Relaxed point defects in Sr3Sc4O9 (R3)

Each is one defect in a periodic cell, named by the atoms that it adds and removes. Nearby atoms may have rearranged, and its site needn't be the most stable one. Unless it was free, the lattice is the bulk crystal's, which may come from another functional.

One O vacancy (O35Sc16Sr12), relaxed in r2SCAN:
63
Lattice="-5.6711 -3.2742 7.8672 0 6.5484 7.8672 0 0 -23.6016" pbc="T T T"
Sc -0.014 0.021 -19.885
O -1.111 1.218 -18.334
Sr -2.96 -1.659 -17.697
Sr -0.057 3.446 -17.666
O -1.572 -0.514 -15.79
O -4.389 -1.026 -15.695
Sr -5.637 -3.225 -15.458
Sc -2.807 -1.584 -14.539
Sr -0.057 -0.03 -13.799
O -0.288 4.893 -13.177
O -3.093 -0.054 -13.088
O -1.107 2.189 -13.077
Sc -2.802 1.647 -12.051
Sc -0.035 3.321 -11.571
O -4.194 2.258 -10.494
O -0.514 5.006 -10.495
O -1.393 2.224 -10.413
Sr -0.023 -0.002 -9.794
Sc -5.622 -3.246 -9.109
Sc -2.86 1.609 -9.033
Sr -0.075 3.304 -8.149
O -2.599 3.3 -7.91
O -5.291 -1.649 -7.847
O -1.59 0.557 -7.799
O -4.435 1.112 -7.831
Sc -5.66 -0.017 -6.651
Sr -2.869 1.742 -5.884
O -4.145 3.939 -5.37
O -1.313 4.329 -5.312
O -4.053 -0.429 -5.247
O -0.508 1.511 -5.137
Sc -2.842 -1.606 -4.119
Sc -2.802 4.782 -3.734
O -4.075 3.558 -2.712
O -1.196 4.205 -2.635
O -4.184 -0.537 -2.49
Sr -2.675 1.592 -1.935
Sc -2.877 -1.588 -1.157
O -4.462 -2.104 0.044
O -4.427 2.124 -0.035
O -1.562 2.729 0.04
O -2.466 0.008 0.054
Sr -2.795 4.917 0.311
Sc -2.877 1.633 1.224
Sc -5.658 -3.242 1.264
Sr -2.79 -1.611 1.965
O -1.329 1.132 2.59
O -3.252 3.241 2.604
O -1.133 5.321 2.64
O -4.011 0.514 2.682
Sc -5.662 -0.048 3.712
Sc -2.81 1.682 4.166
O -5.634 -1.609 5.334
O -3.106 3.39 5.299
O -1.465 5.646 5.292
O -4.056 0.666 5.411
Sc -5.646 0.033 6.701
Sr -2.836 1.636 7.596
O -5.346 1.684 7.898
O -1.599 3.802 7.882
Sr -5.605 -0.052 9.866
O -4.077 2.93 10.533
Sc -5.664 3.239 12.053
